Relaxed structures: P42/nmc ZrO2(101) on I4/mmm Th2N2Te(101)

4 cells of ZrO2(101) on 3 of Th2N2Te(101), with [12-1] along [1-3-1]; the film is strained by −2.8% and −4.7% in the plane and +7.4% along its normal. The learned potential PET-MAD placed the film on the substrate, for up to three pairs of terminations. DFT then relaxed up to 6 Å on each side of the interface, with the rest of the substrate held and the rest of the film rigid, and the same atoms of each slab alone.

The interface (30 N, 112 O, 15 Te, 30 Th and 56 Zr atoms), relaxed in r2SCAN+rVV10:
243
Lattice="-6.1443 -6.856 0 6.1443 -6.856 0 0 0 56" pbc="T T F"
Th -0.003 -13.409 7.472
Th -2.051 -6.553 7.472
Th 2.045 -6.553 7.472
N -4.098 -5.617 7.556
N -0.002 -5.617 7.556
N 4.094 -5.617 7.556
Te -4.094 -9.041 8.532
Te 0.002 -9.041 8.532
Te 4.098 -9.041 8.532
N -0.002 -12.709 9.518
N -2.05 -5.853 9.518
N 2.046 -5.853 9.518
Th -4.102 -4.729 9.742
Th -0.006 -4.729 9.742
Th 4.091 -4.729 9.742
Th -2.051 -7.482 11.236
Th 2.045 -7.482 11.236
Th -0.003 -0.626 11.236
N -4.098 -6.339 11.488
N -0.001 -6.339 11.488
N 4.095 -6.339 11.488
Te 0 -10.041 12.46
Te -2.048 -3.185 12.46
Te 2.048 -3.185 12.46
N -2.048 -6.919 13.438
N 2.048 -6.919 13.438
N 0 -0.063 13.438
Th -4.096 -5.831 13.778
Th 0 -5.831 13.778
Th 4.096 -5.831 13.778
Th -2.048 -8.619 15.052
Th 2.048 -8.619 15.052
Th 0 -1.763 15.052
N -4.096 -7.531 15.392
N 0 -7.531 15.392
N 4.096 -7.531 15.392
Te 0 -11.265 16.37
Te -2.048 -4.409 16.37
Te 2.048 -4.409 16.37
N -2.048 -8.143 17.347
N 2.048 -8.143 17.347
N 0 -1.287 17.347
Th -4.096 -7.054 17.688
Th 0 -7.054 17.688
Th 4.096 -7.054 17.688
Th -2.048 -9.843 18.961
Th 2.048 -9.843 18.961
Th 0 -2.987 18.961
N -4.096 -8.755 19.302
N 0 -8.755 19.302
N 4.096 -8.755 19.302
Te 0 -12.488 20.279
Te -2.048 -5.632 20.279
Te 2.048 -5.632 20.279
N -0.006 -2.503 21.241
N 2.091 -9.355 21.265
N -2.087 -9.347 21.264
Th -4.078 -8.22 21.532
Th 0.002 -8.239 21.562
Th 4.074 -8.226 21.553
Th 0.001 -4.146 22.851
Th 2.057 -10.965 23.035
Th -2.065 -10.947 23.056
N 0 -9.898 23.155
N 1.928 -3.005 23.234
N -1.927 -3.009 23.285
Te -2.03 -6.667 24.063
Te 2.066 -6.71 24.056
Te -0.029 -13.388 24.816
N 2.04 -10.071 25.086
N -2.055 -10.003 25.098
Th 0.025 -9.05 25.318
Th -4.038 -8.982 25.34
Th 4.007 -9.121 25.431
N 0.01 -3.196 25.942
O 0.567 -8.584 27.613
O -4.549 -8.468 27.582
O -2.293 -3.274 27.72
O 1.287 -11.849 27.795
O 3.982 -6.913 27.766
O 1.345 -5.283 27.794
O -2.083 -6.896 28.044
Zr 0.139 -3.452 27.954
O -2.036 -10.252 28.109
Zr -5.997 -6.744 28.12
Zr 3.155 -5.154 28.744
Zr 0.029 -6.807 28.776
Zr -2.984 -5.117 28.753
Zr 0.04 -10.288 28.886
Zr -2.948 -8.558 28.928
Zr 3.469 -8.522 28.937
O -0.868 -4.955 29.029
O -0.618 -1.68 29.034
O -0.793 -12.175 29.218
O 2.015 -10.119 29.645
O 2.001 -7.008 29.617
O -4.285 -6.806 29.583
O 1.901 -3.412 29.558
O -0.823 -8.538 29.673
O -2.78 -5.12 30.873
O 3.34 -5.143 30.877
O -2.896 -8.529 30.985
O 3.509 -8.541 30.988
O -0.162 -10.369 31.122
O -0.158 -6.699 31.088
O -0.153 -3.416 31.321
O 6.001 -6.839 31.365
Zr 2.006 -3.423 31.636
Zr 2.098 -10.267 31.718
Zr -4.141 -6.826 31.677
Zr 2.087 -6.82 31.701
Zr -0.996 -8.536 31.934
Zr -0.984 -12.001 32.067
Zr -0.972 -5.1 32.073
Zr -0.884 -1.703 32.11
O 1.179 -8.543 32.346
O 1.266 -11.943 32.5
O 1.262 -5.146 32.502
O 1.269 -1.705 32.522
O -2.252 -10.249 32.808
O -2.245 -6.838 32.819
O 3.848 -6.808 32.87
O -2.288 -3.426 32.87
O -0.816 -11.972 34.138
O -0.816 -8.544 34.138
O -0.816 -5.116 34.138
O -0.816 -1.688 34.138
O 1.794 -10.266 34.483
O -4.35 -6.838 34.483
O 1.794 -6.838 34.483
O 1.794 -3.41 34.483
Zr -2.133 -10.262 34.944
Zr -2.133 -6.834 34.944
Zr 4.011 -6.834 34.944
Zr -2.133 -3.406 34.944
Zr 1.007 -11.98 35.245
Zr 1.007 -8.552 35.245
Zr 1.007 -5.124 35.245
Zr 1.007 -1.696 35.245
O -2.926 -8.546 35.699
O 3.218 -8.546 35.699
O -2.926 -5.118 35.699
O 3.218 -5.118 35.699
O -0.312 -10.266 36.05
O -0.312 -6.838 36.05
O 5.833 -6.838 36.05
O -0.312 -3.41 36.05
O 1.171 -11.972 37.316
O 1.171 -8.544 37.316
O 1.171 -5.116 37.316
O 1.171 -1.688 37.316
O -2.363 -10.266 37.661
O -2.363 -6.838 37.661
O 3.781 -6.838 37.661
O -2.363 -3.41 37.661
Zr -0.146 -10.262 38.121
Zr -0.146 -6.834 38.121
Zr 5.998 -6.834 38.121
Zr -0.146 -3.406 38.121
Zr -3.15 -8.552 38.422
Zr 2.994 -8.552 38.422
Zr -3.15 -5.124 38.422
Zr 2.994 -5.124 38.422
O -0.94 -11.975 38.876
O -0.939 -8.546 38.876
O -0.94 -5.118 38.876
O -0.94 -1.69 38.876
O 1.676 -10.266 39.227
O -4.469 -6.838 39.227
O 1.676 -6.838 39.227
O 1.675 -3.41 39.227
O -2.986 -8.544 40.494
O 3.158 -8.544 40.494
O -2.986 -5.116 40.494
O 3.158 -5.116 40.494
O -0.376 -10.266 40.839
O -0.376 -6.838 40.839
O 5.768 -6.838 40.839
O -0.376 -3.41 40.839
Zr 1.841 -10.262 41.299
Zr -4.304 -6.834 41.299
Zr 1.841 -6.834 41.299
Zr 1.841 -3.406 41.299
Zr -1.163 -11.98 41.6
Zr -1.163 -8.552 41.6
Zr -1.163 -5.124 41.6
Zr -1.163 -1.696 41.6
O 1.048 -11.974 42.054
O 1.048 -8.546 42.054
O 1.048 -5.118 42.054
O 1.048 -1.69 42.054
O -2.482 -10.266 42.405
O -2.482 -6.838 42.405
O 3.663 -6.838 42.405
O -2.482 -3.41 42.405
O -1.042 -11.979 43.669
O -1.042 -8.55 43.669
O -1.042 -5.122 43.669
O -1.042 -1.694 43.669
O 1.621 -10.263 43.991
O -4.524 -6.835 43.991
O 1.621 -6.835 43.991
O 1.621 -3.407 43.991
Zr -2.32 -10.264 44.517
Zr -2.32 -6.836 44.517
Zr 3.824 -6.836 44.517
Zr -2.32 -3.408 44.517
Zr 0.782 -11.978 44.712
Zr 0.783 -8.55 44.712
Zr 0.782 -5.122 44.712
Zr 0.783 -1.694 44.712
O -3.151 -8.55 45.276
O 2.993 -8.55 45.276
O -3.151 -5.122 45.276
O 2.993 -5.122 45.276
O -0.481 -10.264 45.541
O -0.481 -6.836 45.541
O 5.664 -6.836 45.541
O -0.481 -3.408 45.541
O 0.911 -11.977 46.773
O 0.911 -8.55 46.773
O 0.911 -5.122 46.773
O 0.911 -1.693 46.773
O -2.489 -10.263 47.039
O -2.489 -6.835 47.039
O 3.655 -6.835 47.039
O -2.49 -3.407 47.039
Zr -0.296 -10.264 47.677
Zr -3.395 -8.547 47.721
Zr 2.75 -8.547 47.721
Zr -0.296 -6.837 47.677
Zr 5.848 -6.836 47.677
Zr -3.395 -5.119 47.721
Zr 2.749 -5.119 47.721
Zr -0.296 -3.408 47.677
O -1.185 -11.977 48.465
O -1.185 -8.549 48.465
O -1.185 -5.121 48.465
O -1.185 -1.693 48.465
O 1.619 -10.264 48.619
O -4.525 -6.835 48.619
O 1.619 -6.835 48.619
O 1.619 -3.408 48.619

The strained slab of P42/nmc ZrO2(101) alone (112 O and 56 Zr atoms), relaxed in r2SCAN+rVV10:
168
Lattice="-6.1443 -6.856 0 6.1443 -6.856 0 0 0 34.56" pbc="T T F"
O 1.333 -5.628 6.888
O 1.332 -2.172 6.888
O 1.381 -9.062 7.003
O -4.763 -5.593 7.003
O -1.98 -3.9 7.036
O -2.054 -10.756 7.091
O 4.177 -7.374 7.152
O -1.967 -7.283 7.151
Zr 0.245 -3.901 7.537
Zr 0.237 -10.757 7.861
Zr 3.253 -9.06 7.904
Zr -2.88 -9.046 7.913
Zr 0.172 -7.28 7.934
Zr -2.892 -5.596 7.903
Zr 3.265 -5.609 7.913
Zr 0.172 -0.522 7.934
O -0.723 -12.465 8.474
O -0.723 -9.049 8.474
O -0.62 -5.501 8.582
O -0.62 -2.3 8.583
O 2.082 -10.756 8.818
O -4.073 -7.362 8.792
O 2.072 -7.294 8.792
O 1.971 -3.9 8.765
O -2.696 -9.082 10.03
O 3.451 -9.03 10.041
O -2.693 -5.626 10.041
O 3.448 -5.573 10.031
O -0.047 -7.349 10.245
O -0.047 -0.452 10.245
O -0.036 -10.756 10.27
O 0.011 -3.9 10.553
Zr 2.145 -3.901 10.849
Zr 2.184 -10.757 10.884
Zr -3.947 -7.322 10.856
Zr 2.197 -7.336 10.857
Zr -0.863 -12.457 11.095
Zr -0.863 -9.055 11.094
Zr -0.846 -5.618 11.075
Zr -0.846 -2.182 11.075
O 1.326 -9.04 11.585
O 1.369 -5.662 11.599
O -4.819 -5.618 11.585
O 1.369 -2.14 11.599
O -2.133 -10.754 11.927
O -2.127 -7.345 11.918
O 4.017 -7.308 11.918
O -2.167 -3.898 11.932
O -0.697 -12.466 13.196
O -0.697 -9.038 13.196
O -0.697 -5.61 13.196
O -0.697 -2.182 13.196
O 1.914 -10.76 13.541
O -4.231 -7.332 13.541
O 1.914 -7.332 13.541
O 1.914 -3.904 13.541
Zr -2.014 -10.755 14.001
Zr -2.014 -7.327 14.001
Zr 4.13 -7.327 14.001
Zr -2.014 -3.899 14.001
Zr 1.126 -9.046 14.302
Zr -5.018 -5.618 14.302
Zr 1.126 -5.618 14.302
Zr 1.126 -2.19 14.302
O -2.807 -9.04 14.756
O 3.337 -9.04 14.756
O -2.807 -5.612 14.756
O 3.337 -5.612 14.756
O -0.192 -10.759 15.107
O -0.192 -7.331 15.107
O -0.192 -3.903 15.107
O -0.192 -0.475 15.107
O 1.29 -9.038 16.373
O -4.854 -5.61 16.373
O 1.29 -5.61 16.373
O 1.29 -2.182 16.373
O -2.243 -10.76 16.718
O -2.243 -7.332 16.718
O 3.901 -7.332 16.718
O -2.244 -3.904 16.718
Zr -0.027 -10.755 17.179
Zr -0.027 -7.327 17.179
Zr -0.027 -3.899 17.179
Zr -0.027 -0.471 17.179
Zr -3.031 -9.046 17.48
Zr 3.113 -9.046 17.48
Zr -3.031 -5.618 17.48
Zr 3.113 -5.618 17.48
O -0.82 -12.468 17.933
O -0.82 -9.04 17.933
O -0.82 -5.612 17.933
O -0.82 -2.184 17.933
O 1.795 -10.759 18.285
O -4.349 -7.331 18.285
O 1.795 -7.331 18.285
O 1.795 -3.903 18.285
O -2.867 -9.038 19.551
O 3.278 -9.038 19.551
O -2.867 -5.61 19.551
O 3.278 -5.61 19.551
O -0.256 -10.76 19.896
O -0.256 -7.332 19.896
O -0.256 -3.904 19.896
O -0.256 -0.476 19.896
Zr 1.96 -10.755 20.356
Zr -4.184 -7.327 20.356
Zr 1.96 -7.327 20.356
Zr 1.96 -3.899 20.356
Zr -1.044 -12.474 20.657
Zr -1.044 -9.046 20.657
Zr -1.044 -5.618 20.657
Zr -1.044 -2.19 20.657
O 1.167 -9.04 21.111
O -4.977 -5.612 21.111
O 1.167 -5.612 21.111
O 1.167 -2.184 21.111
O -2.362 -10.759 21.462
O -2.362 -7.331 21.462
O 3.782 -7.331 21.462
O -2.362 -3.903 21.462
O -0.923 -12.472 22.726
O -0.923 -9.044 22.726
O -0.923 -5.616 22.726
O -0.923 -2.188 22.726
O 1.74 -10.757 23.049
O -4.404 -7.329 23.049
O 1.74 -7.329 23.049
O 1.74 -3.901 23.049
Zr -2.201 -10.758 23.574
Zr -2.201 -7.33 23.574
Zr 3.943 -7.33 23.574
Zr -2.201 -3.902 23.574
Zr 0.902 -12.471 23.77
Zr 0.902 -9.043 23.77
Zr 0.902 -5.615 23.77
Zr 0.902 -2.187 23.77
O -3.031 -9.043 24.333
O 3.113 -9.043 24.333
O -3.031 -5.615 24.333
O 3.113 -5.615 24.333
O -0.361 -10.758 24.599
O -0.361 -7.33 24.599
O -0.361 -3.902 24.599
O -0.361 -0.474 24.599
O 1.03 -12.471 25.831
O 1.03 -9.043 25.831
O 1.03 -5.615 25.831
O 1.03 -2.187 25.831
O -2.37 -10.756 26.096
O -2.37 -7.328 26.096
O 3.774 -7.328 26.096
O -2.37 -3.9 26.096
Zr -0.176 -10.758 26.735
Zr -0.176 -7.33 26.735
Zr -0.177 -3.902 26.735
Zr -0.177 -0.474 26.735
Zr -3.275 -9.041 26.778
Zr 2.869 -9.041 26.778
Zr -3.275 -5.613 26.778
Zr 2.869 -5.613 26.778
O -1.065 -12.47 27.523
O -1.065 -9.042 27.523
O -1.065 -5.614 27.523
O -1.065 -2.186 27.523
O 1.739 -10.757 27.676
O -4.406 -7.329 27.676
O 1.739 -7.329 27.676
O 1.738 -3.901 27.676
